Relaxed structures from a DFT study of a Ge vacancy near the interface of SiO2 on Si0.75Ge0.25(001) strained to Si

They can include metastable forms and reference structures, such as a clean host or a free molecule. Learned potentials proposed many of the starting structures, and made any amorphous part.

A periodic cell (Ge19H6O69Si113, charge -3, net moment 1 μB), relaxed in r2SCAN:
207
Lattice="10.8886 0 0 0 10.8886 0 0.5327 0.1803 30.2467" pbc="T T T"
O 2.785 8.231 0.143
O 8.299 2.738 0.247
Si 1.637 7.138 0.638
Si 4.384 4.132 0.689
Si 3.905 9.342 0.672
Si 1.28 1.339 0.769
Si 7.231 1.601 0.809
Si 7.432 7.434 0.822
Si 9.124 9.144 0.795
Si 9.405 3.801 0.882
Si 2.784 5.444 1.873
Si 2.805 0.066 2.005
Si 8.295 5.557 1.993
Si 0.064 8.234 2.002
Si 5.54 8.249 1.991
Si 5.663 2.8 2.098
Si 8.263 10.882 2.135
Si 10.889 2.627 2.22
Si 1.464 4.101 3.349
Si 4.15 6.822 3.299
Si 4.182 1.441 3.362
Si 6.976 4.194 3.434
Si 9.655 6.849 3.411
Si 1.442 9.582 3.377
Si 6.819 9.596 3.458
Si 9.558 1.321 3.578
Si 2.842 2.796 4.734
Si 2.814 8.201 4.703
Si 8.256 8.223 4.742
Ge 5.476 0.076 4.843
Si 8.266 2.813 4.83
Ge 0.09 5.446 4.795
Ge 5.491 5.487 4.775
Ge 10.972 10.847 4.872
Ge 1.481 1.431 6.176
Ge 6.885 1.493 6.249
Si 4.144 4.117 6.191
Si 9.611 4.111 6.242
Ge 1.452 6.876 6.201
Ge 6.904 6.88 6.191
Si 4.121 9.527 6.171
Si 9.563 9.513 6.232
Si 2.803 10.898 7.548
Si 10.972 2.759 7.588
Si 5.507 2.86 7.638
Si 2.814 5.475 7.564
Si 8.245 5.476 7.599
Si 5.496 8.227 7.571
Si 10.882 8.172 7.632
Si 8.251 10.931 7.574
Si 4.134 1.424 8.882
Si 1.451 4.111 8.929
Si 4.168 6.821 8.933
Si 1.428 9.543 8.903
Si 6.897 9.572 8.922
Si 9.591 1.42 8.952
Si 6.868 4.229 9.046
Si 9.465 6.868 9.046
Si 2.849 2.774 10.285
Si 8.254 2.81 10.335
Ge 10.922 5.444 10.308
Si 2.831 8.221 10.259
Ge 5.476 10.934 10.258
Ge 10.954 10.878 10.311
Ge 5.607 5.73 10.533
Si 7.983 8.16 10.471
Si 4.373 9.351 11.643
Si 9.557 9.456 11.622
Ge 1.561 1.338 11.681
Ge 6.883 1.398 11.71
Si 4.237 4.095 11.655
Ge 1.52 6.79 11.676
Si 9.556 4.157 11.775
Si 6.142 7.665 12.359
Si 11.033 2.728 13.044
Si 10.919 8.091 12.995
Si 8.238 10.797 12.99
Si 5.543 2.792 13.147
Si 2.945 5.414 13.061
Si 8.122 5.63 13.079
Si 2.97 10.785 13.07
Si 4.507 6.883 14.114
Si 9.642 1.251 14.237
Si 6.892 9.286 14.198
Si 1.479 9.38 14.271
Si 1.596 4.027 14.391
Si 4.232 1.353 14.512
Si 7.033 4.116 14.484
Si 9.647 6.744 14.477
Si 2.953 8.064 15.529
Si 10.952 10.7 15.553
Si 8.414 2.619 15.68
Ge 5.673 10.782 15.745
Ge 11.127 5.385 15.783
Ge 5.784 5.708 15.785
Si 8.306 8.2 15.754
Si 3.078 2.916 15.913
O 1.096 0.833 16.319
Si 10.115 3.596 16.958
Si 4.237 4.583 17.035
Si 1.882 6.55 17.026
Si 4.023 9.542 16.972
Si 9.438 9.723 17.047
Si 7.332 1.104 17.076
Si 0.847 1.991 17.416
O 2.364 2.582 17.428
Ge 6.969 7.146 17.451
O 3.047 5.561 17.638
O 8.418 10.886 17.645
H 3.078 10.465 17.665
H 9.713 3.938 18.338
O 5.051 3.983 18.33
O 1.159 7.24 18.339
O 6.796 1.965 18.384
O 10.012 8.954 18.4
Si 5.367 8.531 18.544
O 0.366 1.234 18.778
Si 6.357 3.376 19.042
O 7.594 4.437 19.136
Si 10.684 7.652 19.09
O 9.647 6.39 19.163
Si 8.052 6.006 19.323
O 5.941 9.83 19.424
O 4.753 7.532 19.728
Si 10.949 1.231 20.346
O 5.893 3.077 20.562
O 11.101 8.108 20.603
O 9.358 1.173 20.722
O 7.802 6.304 20.94
Si 5.653 10.393 20.908
O 4.661 0.777 20.998
O 0.691 2.58 20.956
O 0.718 10.759 20.96
O 3.293 2.979 21.208
Si 4.586 7.664 21.327
Si 4.753 2.339 21.416
O 7.051 10.883 21.544
Si 10.947 9.401 21.552
O 1.616 4.953 21.665
O 3.068 7.258 21.729
Si 8.611 0.219 21.807
Si 1.829 3.333 21.803
O 4.951 9.191 21.758
O 9.36 9.671 21.794
O 5.556 6.671 22.154
Si 7.055 6.115 22.363
Si 2.36 6.073 22.564
O 7.011 4.562 22.853
O 5.233 2.535 22.959
O 0.767 9.135 22.976
O 8.762 0.887 23.27
O 1.626 2.802 23.317
O 3.504 5.254 23.366
O 7.728 6.971 23.577
O 1.365 6.694 23.673
Si 6.226 3.501 23.799
H 2.058 3.244 24.054
Si 0.669 8.064 24.174
O 10.03 7.734 24.508
O 7.243 2.556 24.623
Si 8.117 1.197 24.71
O 5.362 4.338 24.889
Si 3.955 5.122 24.903
Si 8.576 7.226 24.934
O 7.195 10.82 25.172
O 1.371 8.656 25.485
O 2.769 4.24 25.578
O 4.1 6.582 25.562
O 9.353 1.461 25.718
O 8.697 5.828 25.756
O 7.948 8.384 25.891
O 5.436 8.856 25.981
H 2.837 10.61 26.116
Si 6.884 9.58 26.184
O 0.762 2.736 26.392
Si 4.549 7.675 26.676
Si 2.132 9.451 26.674
Si 10.16 2.261 26.867
Si 2.037 3.604 26.88
O 9.338 3.625 27.197
Si 8.959 5.207 27.237
O 3.227 8.393 27.277
O 3.114 2.644 27.597
O 5.28 4.181 27.667
O 6.923 10.212 27.677
O 1.619 4.814 27.849
O 5.402 6.857 27.787
O 1.062 9.967 27.767
O 10.183 6.045 27.912
O 5.364 1.468 27.982
O 10.346 1.209 28.082
O 7.595 5.379 28.074
Si 4.568 2.844 28.283
Si 6.014 5.465 28.373
Si 6.141 0.259 28.764
Si 0.56 5.562 28.828
Si 11.033 10.809 28.82
O 1.357 6.773 29.532
O 9.928 9.815 29.454
H 7.65 7.376 29.635
O 5.081 10.219 29.555
O 7.201 0.978 29.73
O 4.427 3.143 29.859
O 10.868 4.489 29.867
O 1.034 0.429 30.05
O 5.748 5.382 29.965
H 2.337 2.527 30.086

A periodic cell (Ge19H6O69Si113, charge -4), relaxed in r2SCAN:
207
Lattice="10.8886 0 0 0 10.8886 0 0.5327 0.1803 30.2467" pbc="T T T"
O 2.805 8.211 0.135
O 8.323 2.714 0.242
Si 1.658 7.119 0.639
Si 4.404 4.119 0.686
Si 3.927 9.318 0.672
Si 1.302 1.311 0.763
Si 7.25 1.581 0.805
Si 7.465 7.4 0.802
Si 9.146 9.118 0.783
Si 9.427 3.778 0.883
Si 2.804 5.422 1.87
Si 2.824 0.04 2.007
Si 8.32 5.529 1.995
Si 0.085 8.211 2.001
Si 5.571 8.208 1.967
Si 5.684 2.781 2.09
Si 8.281 10.853 2.122
Si 10.916 2.603 2.215
Si 1.488 4.078 3.348
Si 4.184 6.796 3.284
Si 4.207 1.418 3.358
Si 7.003 4.162 3.433
Si 9.689 6.813 3.414
Si 1.46 9.556 3.381
Si 6.84 9.555 3.442
Si 9.587 1.284 3.563
Si 2.867 2.773 4.739
Si 2.849 8.173 4.688
Si 8.279 8.188 4.743
Ge 5.497 0.034 4.826
Si 8.294 2.767 4.822
Ge 0.134 5.418 4.802
Ge 5.52 5.462 4.772
Ge 0.098 10.816 4.88
Ge 1.507 1.399 6.177
Ge 6.918 1.424 6.23
Si 4.178 4.092 6.194
Si 9.649 4.066 6.223
Ge 1.521 6.845 6.2
Ge 6.932 6.846 6.197
Si 4.141 9.499 6.169
Si 9.586 9.468 6.241
Si 11.006 2.724 7.596
Si 5.545 2.794 7.596
Si 8.285 5.421 7.574
Si 2.886 5.471 7.598
Si 10.93 8.119 7.615
Si 5.514 8.203 7.571
Si 2.82 10.869 7.563
Si 8.257 10.864 7.597
Si 4.157 1.411 8.882
Si 9.622 1.355 8.945
Si 1.496 4.091 8.926
Si 1.443 9.501 8.917
Si 6.888 4.15 8.983
Si 4.275 6.789 8.993
Si 9.495 6.846 9
Si 6.914 9.49 8.962
Si 2.905 2.793 10.305
Si 8.284 2.765 10.293
Ge 10.939 5.416 10.279
Si 2.866 8.195 10.273
Ge 10.93 10.804 10.344
Ge 5.493 10.915 10.258
Ge 5.921 5.771 10.539
Si 7.889 7.93 10.469
Si 4.338 4.171 11.608
Si 9.449 9.356 11.584
Ge 1.536 1.363 11.651
Ge 6.884 1.407 11.698
Si 9.593 4.097 11.746
Ge 1.502 6.79 11.663
Si 4.223 9.515 11.701
Si 5.844 8.104 12.704
Si 8.132 5.553 12.926
Si 11.044 2.732 13.02
Si 2.972 5.445 13.022
Si 10.876 8.083 12.977
Si 8.222 10.797 12.976
Si 5.534 2.811 13.132
Si 2.862 10.876 13.11
Si 9.621 1.278 14.219
Si 4.4 6.961 14.206
Si 1.404 9.398 14.271
Si 1.582 4.08 14.361
Si 7.043 4.138 14.432
Si 9.569 6.718 14.408
Si 6.826 9.478 14.352
Si 4.192 1.415 14.52
Si 2.855 8.126 15.606
Si 10.897 10.725 15.554
Si 8.371 2.629 15.676
Ge 5.779 5.729 15.747
Si 8.265 8.203 15.732
Ge 11.091 5.427 15.764
Si 3.038 2.976 15.895
Ge 5.589 10.908 15.873
O 1.07 0.822 16.337
Si 10.09 3.614 16.925
Si 4.23 4.614 17.011
Si 3.956 9.59 17.045
Si 9.398 9.725 17.037
Si 7.314 1.139 17.127
Si 1.845 6.559 17.052
Si 0.819 2.012 17.397
O 2.33 2.614 17.41
Ge 6.937 7.163 17.443
O 3.053 5.599 17.638
O 8.371 10.872 17.662
H 3.03 10.466 17.822
O 5.051 3.983 18.293
H 9.692 3.956 18.31
O 1.137 7.206 18.398
O 10.001 8.956 18.386
O 6.837 1.992 18.467
Si 5.349 8.542 18.552
O 0.349 1.277 18.782
Si 6.34 3.409 19.056
Si 10.655 7.66 19.1
O 7.569 4.472 19.173
O 9.611 6.409 19.192
Si 8.013 6.045 19.33
O 5.939 9.834 19.445
O 4.764 7.537 19.755
Si 10.914 1.258 20.34
O 5.827 3.141 20.57
O 11.066 8.132 20.615
O 9.321 1.188 20.714
Si 5.633 10.411 20.915
O 4.646 0.801 20.99
O 0.635 2.603 20.98
O 7.76 6.349 20.952
O 0.684 10.788 20.961
O 3.243 2.97 21.243
Si 4.576 7.686 21.345
Si 4.718 2.36 21.42
Si 10.921 9.428 21.553
O 7.022 10.905 21.573
O 1.591 4.974 21.655
O 3.053 7.277 21.733
Si 8.586 0.241 21.809
Si 1.779 3.352 21.815
O 4.921 9.219 21.774
O 9.335 9.694 21.809
O 5.533 6.704 22.206
Si 7.034 6.137 22.376
Si 2.34 6.088 22.555
O 6.995 4.578 22.856
O 5.216 2.542 22.962
O 0.753 9.164 22.974
O 8.753 0.917 23.268
O 1.558 2.852 23.338
O 3.477 5.259 23.359
O 7.73 6.976 23.59
O 1.345 6.71 23.663
Si 6.211 3.51 23.796
H 2.011 3.287 24.068
Si 0.665 8.086 24.166
O 10.03 7.762 24.518
O 7.226 2.565 24.628
Si 8.107 1.21 24.71
O 5.345 4.348 24.883
Si 3.938 5.129 24.892
Si 8.582 7.233 24.94
O 7.194 10.822 25.166
O 4.087 6.59 25.549
O 1.389 8.672 25.467
O 2.756 4.244 25.572
O 9.343 1.467 25.718
O 8.721 5.833 25.754
O 7.948 8.385 25.899
O 5.436 8.855 25.972
H 2.862 10.614 26.113
Si 6.884 9.581 26.179
O 0.765 2.726 26.395
Si 4.55 7.673 26.668
Si 2.146 9.457 26.665
Si 10.161 2.255 26.869
Si 2.041 3.597 26.878
O 9.344 3.624 27.195
Si 8.972 5.207 27.236
O 3.232 8.394 27.273
O 3.127 2.638 27.579
O 5.292 4.171 27.652
O 1.07 9.976 27.747
O 6.927 10.208 27.67
O 1.629 4.806 27.848
O 5.404 6.846 27.769
O 10.195 6.039 27.915
O 5.369 1.457 27.973
O 10.344 1.199 28.078
O 7.599 5.377 28.056
Si 4.579 2.837 28.274
Si 6.019 5.457 28.362
Si 6.147 0.252 28.763
Si 0.572 5.551 28.833
Si 11.039 10.798 28.814
O 9.943 9.789 29.436
O 1.371 6.761 29.529
H 7.702 7.346 29.609
O 5.091 10.208 29.55
O 7.215 0.973 29.715
O 4.439 3.138 29.846
O 10.882 4.466 29.857
O 1.04 0.413 30.041
O 5.758 5.373 29.95
H 2.364 2.487 30.069

A periodic cell (Ge19H6O69Si113, charge -3, net moment 1 μB), relaxed in r2SCAN:
207
Lattice="10.8886 0 0 0 10.8886 0 0.5327 0.1803 30.2467" pbc="T T T"
O 2.812 8.205 0.15
O 8.326 2.713 0.251
Si 1.659 7.109 0.625
Si 1.29 1.297 0.742
Si 4.409 4.124 0.669
Si 3.935 9.323 0.657
Si 7.249 1.573 0.791
Si 7.458 7.394 0.773
Si 9.149 9.116 0.77
Si 9.435 3.785 0.863
Si 2.814 5.421 1.87
Si 2.826 0.045 1.998
Si 8.319 5.536 1.986
Si 0.096 8.208 1.992
Si 5.583 8.209 1.962
Si 5.684 2.778 2.081
Si 8.288 10.855 2.119
Si 0.038 2.611 2.203
Si 1.499 4.077 3.346
Si 4.206 6.785 3.285
Si 4.216 1.411 3.357
Si 7.004 4.162 3.423
Si 9.698 6.81 3.406
Si 1.468 9.557 3.374
Si 6.848 9.557 3.439
Si 9.605 1.283 3.552
Si 2.877 2.769 4.744
Si 2.867 8.175 4.684
Si 8.291 8.19 4.745
Ge 5.511 0.038 4.827
Si 8.306 2.766 4.813
Ge 0.147 5.42 4.796
Ge 5.536 5.457 4.777
Ge 0.117 10.822 4.874
Ge 1.516 1.401 6.182
Ge 6.929 1.433 6.226
Si 4.189 4.087 6.196
Si 9.658 4.068 6.213
Ge 1.541 6.844 6.181
Ge 6.943 6.847 6.194
Si 4.153 9.505 6.168
Si 9.603 9.479 6.233
Si 11.012 2.729 7.595
Si 5.563 2.798 7.607
Si 8.301 5.424 7.569
Si 2.897 5.473 7.594
Si 10.973 8.138 7.587
Si 5.527 8.203 7.57
Si 2.838 10.877 7.567
Si 8.272 10.877 7.59
Si 4.184 1.398 8.897
Si 1.519 4.082 8.922
Si 1.463 9.512 8.919
Si 6.949 9.484 8.946
Si 9.629 1.365 8.95
Si 6.896 4.174 8.99
Si 4.282 6.787 8.991
Si 9.566 6.84 8.954
Si 2.924 2.789 10.309
Si 8.28 2.774 10.295
Ge 10.967 5.415 10.272
Si 2.872 8.187 10.273
Ge 10.945 10.815 10.344
Ge 5.526 10.89 10.266
Si 8 7.918 10.384
Ge 5.923 5.808 10.552
Ge 1.542 1.374 11.649
Si 4.34 4.181 11.603
Si 9.471 9.352 11.567
Ge 6.888 1.409 11.704
Si 9.581 4.13 11.729
Ge 1.512 6.786 11.672
Si 4.241 9.486 11.7
Si 5.765 8.04 12.823
Si 11.024 2.735 13.021
Si 2.956 5.422 13.032
Si 8.149 5.59 12.98
Si 10.889 8.09 12.976
Si 8.22 10.778 12.96
Si 5.527 2.817 13.128
Si 2.88 10.877 13.107
Si 9.605 1.268 14.21
Si 4.328 6.919 14.287
Si 1.408 9.41 14.271
Si 1.568 4.066 14.37
Si 7.015 4.153 14.443
Si 9.595 6.75 14.44
Si 6.839 9.463 14.362
Si 4.196 1.419 14.524
Si 2.818 8.136 15.646
Si 10.894 10.733 15.55
Si 8.366 2.634 15.661
Ge 11.091 5.417 15.778
Ge 5.764 5.72 15.795
Si 8.27 8.21 15.762
Si 3.03 2.97 15.91
Ge 5.591 10.902 15.864
O 1.066 0.843 16.316
Si 10.075 3.61 16.929
Si 4.211 4.602 17.049
Si 7.308 1.147 17.119
Si 1.825 6.56 17.083
Si 3.954 9.601 17.052
Si 9.405 9.74 17.054
Si 0.807 2.009 17.402
O 2.318 2.613 17.421
Ge 6.929 7.171 17.458
O 3.034 5.597 17.654
O 8.376 10.893 17.657
H 3.038 10.502 17.811
O 5.015 3.973 18.339
H 9.656 3.957 18.305
O 6.821 2.001 18.448
O 1.119 7.203 18.424
O 10 8.969 18.401
Si 5.34 8.553 18.566
O 0.33 1.251 18.769
Si 6.326 3.404 19.072
Si 10.638 7.667 19.123
O 7.549 4.476 19.166
O 9.594 6.415 19.191
Si 8 6.044 19.339
O 5.931 9.844 19.452
O 4.755 7.541 19.757
Si 10.913 1.253 20.334
O 5.848 3.114 20.59
O 11.044 8.133 20.636
O 9.322 1.193 20.714
O 0.65 2.605 20.941
Si 5.63 10.412 20.929
O 4.635 0.795 21.012
O 7.75 6.345 20.955
O 0.683 10.787 20.962
O 3.253 2.983 21.238
Si 4.718 2.355 21.436
Si 4.569 7.683 21.351
O 1.586 4.975 21.643
Si 10.917 9.436 21.571
O 7.021 10.912 21.573
O 3.045 7.281 21.733
Si 8.583 0.255 21.816
Si 1.781 3.354 21.797
O 4.929 9.212 21.783
O 9.334 9.71 21.834
O 5.522 6.691 22.202
Si 7.024 6.131 22.38
Si 2.331 6.088 22.549
O 6.994 4.572 22.86
O 5.207 2.545 22.979
O 0.758 9.17 22.987
O 8.742 0.949 23.267
O 1.546 2.844 23.314
O 3.469 5.259 23.354
O 7.715 6.976 23.591
O 1.335 6.705 23.659
Si 6.206 3.514 23.807
H 2.008 3.267 24.045
Si 0.659 8.081 24.167
O 10.021 7.763 24.509
Si 8.096 1.216 24.712
O 7.212 2.571 24.652
O 5.345 4.368 24.886
Si 3.928 5.131 24.885
Si 8.576 7.232 24.934
O 7.187 10.818 25.153
O 1.377 8.65 25.481
O 2.757 4.226 25.56
O 4.059 6.589 25.557
O 9.329 1.459 25.73
O 8.719 5.83 25.749
O 7.943 8.38 25.899
O 5.43 8.852 25.96
H 2.839 10.613 26.1
Si 6.878 9.577 26.163
O 0.761 2.712 26.391
Si 4.541 7.675 26.66
Si 2.138 9.453 26.661
Si 10.156 2.251 26.868
Si 2.036 3.589 26.862
O 9.35 3.625 27.199
Si 8.968 5.206 27.227
O 3.234 8.405 27.28
O 3.117 2.637 27.583
O 5.283 4.173 27.651
O 6.921 10.207 27.657
O 1.622 4.808 27.823
O 5.401 6.85 27.763
O 1.068 9.971 27.754
O 10.185 6.044 27.919
O 5.367 1.462 27.974
O 10.342 1.2 28.087
O 7.596 5.373 28.052
Si 4.57 2.839 28.269
Si 6.016 5.46 28.347
Si 6.149 0.252 28.745
Si 0.573 5.55 28.811
Si 11.025 10.789 28.807
O 9.924 9.777 29.425
O 1.375 6.754 29.52
O 5.095 10.208 29.541
H 7.713 7.355 29.575
O 7.22 0.963 29.706
O 4.431 3.14 29.845
O 10.894 4.463 29.845
O 5.762 5.378 29.942
H 2.354 2.448 30.026
O 1.005 0.384 30.064

A periodic cell (Ge19H6O69Si113, charge -2), relaxed in r2SCAN:
207
Lattice="10.8886 0 0 0 10.8886 0 0.5327 0.1803 30.2467" pbc="T T T"
O 2.784 8.228 0.162
O 8.294 2.739 0.261
Si 1.63 7.129 0.622
Si 1.26 1.325 0.746
Si 4.385 4.138 0.67
Si 3.907 9.348 0.655
Si 7.222 1.594 0.795
Si 7.417 7.427 0.793
Si 9.122 9.145 0.783
Si 9.405 3.812 0.862
Si 2.785 5.443 1.873
Si 2.8 0.073 1.998
Si 8.286 5.564 1.99
Si 0.07 8.232 1.997
Si 5.543 8.248 1.988
Si 5.657 2.799 2.09
Si 8.262 10.888 2.135
Si 10.89 2.638 2.212
Si 4.159 6.813 3.304
Si 4.183 1.437 3.362
Si 1.461 4.108 3.353
Si 6.965 4.195 3.431
Si 9.659 6.845 3.409
Si 1.438 9.589 3.375
Si 6.816 9.601 3.456
Si 9.569 1.322 3.571
Si 2.842 2.797 4.744
Si 2.814 8.204 4.709
Ge 5.478 0.08 4.847
Si 8.269 2.811 4.832
Ge 0.095 5.452 4.801
Ge 5.498 5.489 4.787
Si 8.258 8.227 4.754
Ge 0.09 10.853 4.877
Ge 1.482 1.435 6.184
Si 4.145 4.12 6.197
Si 9.613 4.117 6.241
Ge 1.452 6.883 6.204
Ge 6.906 6.883 6.198
Si 4.123 9.532 6.174
Si 9.569 9.523 6.237
Ge 6.886 1.494 6.251
Si 8.255 0.052 7.583
Si 10.975 2.768 7.595
Si 5.514 2.862 7.645
Si 2.818 5.487 7.572
Si 8.253 5.485 7.607
Si 5.502 8.234 7.58
Si 10.892 8.184 7.64
Si 2.809 10.906 7.556
Si 4.143 1.426 8.892
Si 1.457 4.119 8.935
Si 4.176 6.827 8.942
Si 1.438 9.551 8.914
Si 6.905 9.577 8.929
Si 9.596 1.427 8.963
Si 6.873 4.236 9.051
Si 9.479 6.875 9.053
Si 2.857 2.78 10.289
Si 8.257 2.819 10.342
Ge 10.931 5.452 10.316
Si 2.84 8.226 10.27
Ge 5.486 10.937 10.269
Ge 10.962 10.888 10.318
Ge 5.621 5.74 10.541
Si 7.995 8.162 10.473
Si 9.566 9.46 11.621
Ge 1.563 1.353 11.686
Ge 6.889 1.406 11.717
Si 4.247 4.101 11.654
Ge 1.528 6.796 11.685
Si 4.382 9.355 11.655
Si 9.549 4.178 11.778
Si 6.15 7.667 12.41
Si 11.031 2.741 13.05
Si 10.926 8.1 12.999
Si 8.248 10.804 12.988
Si 2.952 5.415 13.064
Si 8.114 5.655 13.098
Si 2.975 10.797 13.074
Si 5.547 2.801 13.151
Si 4.508 6.877 14.131
Si 9.646 1.258 14.239
Si 6.912 9.295 14.208
Si 1.485 9.388 14.273
Si 1.602 4.031 14.396
Si 4.237 1.361 14.515
Si 7.032 4.125 14.493
Si 9.656 6.756 14.487
Si 2.957 8.071 15.532
Si 10.959 10.709 15.556
Si 8.422 2.628 15.681
Ge 5.677 10.786 15.742
Ge 11.131 5.388 15.787
Ge 5.788 5.713 15.802
Si 8.316 8.208 15.769
Si 3.083 2.919 15.922
O 1.104 0.85 16.308
Si 10.121 3.6 16.965
Si 4.237 4.587 17.049
Si 1.883 6.558 17.03
Si 4.028 9.549 16.971
Si 7.336 1.113 17.074
Si 9.447 9.735 17.058
Si 0.853 1.992 17.421
O 2.369 2.586 17.433
Ge 6.974 7.153 17.458
O 3.044 5.567 17.639
O 8.424 10.9 17.643
H 3.082 10.481 17.651
H 9.712 3.947 18.341
O 5.048 3.992 18.343
O 1.159 7.254 18.335
O 6.789 1.973 18.372
O 10.014 8.964 18.408
Si 5.368 8.539 18.548
O 0.368 1.22 18.771
Si 6.357 3.379 19.047
O 7.595 4.44 19.133
Si 10.686 7.659 19.096
O 9.65 6.395 19.158
Si 8.057 6.007 19.325
O 5.942 9.836 19.423
O 4.747 7.536 19.72
Si 10.951 1.227 20.341
O 5.9 3.069 20.564
O 11.104 8.108 20.608
O 9.359 1.17 20.714
O 0.692 2.582 20.937
O 7.805 6.307 20.937
Si 5.653 10.394 20.911
O 4.659 0.776 21.002
O 0.72 10.76 20.962
O 3.295 2.983 21.195
Si 4.582 7.663 21.322
Si 4.75 2.339 21.415
O 7.051 10.884 21.545
Si 10.949 9.403 21.556
O 1.613 4.953 21.652
O 3.064 7.26 21.722
Si 8.612 0.219 21.802
Si 1.828 3.333 21.786
O 4.954 9.188 21.756
O 9.362 9.671 21.794
O 5.55 6.662 22.139
Si 7.05 6.113 22.356
Si 2.356 6.072 22.553
O 7.012 4.56 22.846
O 5.224 2.541 22.959
O 0.766 9.136 22.982
O 8.765 0.891 23.264
O 1.623 2.8 23.3
O 3.501 5.252 23.356
O 7.713 6.972 23.573
O 1.364 6.689 23.668
Si 6.224 3.503 23.794
H 2.067 3.237 24.033
Si 0.663 8.055 24.169
O 10.024 7.721 24.5
O 7.239 2.557 24.621
Si 8.113 1.198 24.7
O 5.365 4.345 24.886
Si 3.954 5.122 24.89
Si 8.568 7.223 24.923
O 7.191 10.82 25.162
O 1.354 8.638 25.493
O 2.773 4.232 25.571
O 4.089 6.581 25.558
O 9.344 1.457 25.719
O 8.683 5.824 25.75
O 7.944 8.38 25.886
O 5.429 8.858 25.973
H 2.814 10.608 26.109
Si 6.881 9.577 26.166
O 0.756 2.731 26.39
Si 4.542 7.676 26.664
Si 2.122 9.441 26.667
Si 10.154 2.257 26.86
Si 2.034 3.601 26.865
O 9.336 3.622 27.201
Si 8.951 5.204 27.225
O 3.225 8.395 27.278
O 3.105 2.643 27.598
O 5.274 4.181 27.665
O 6.921 10.209 27.665
O 1.619 4.815 27.835
O 5.399 6.86 27.779
O 1.057 9.954 27.776
O 10.174 6.046 27.906
O 5.36 1.47 27.982
O 10.341 1.206 28.082
O 7.593 5.375 28.078
Si 4.56 2.845 28.274
Si 6.01 5.468 28.357
Si 6.141 0.256 28.743
Si 0.557 5.561 28.804
Si 11.017 10.798 28.808
O 9.905 9.803 29.445
O 1.349 6.771 29.523
O 5.083 10.216 29.544
H 7.659 7.39 29.6
O 7.201 0.967 29.722
O 4.417 3.145 29.856
O 10.871 4.489 29.854
H 2.322 2.493 30.047
O 5.745 5.39 29.955
O 0.995 0.403 30.067
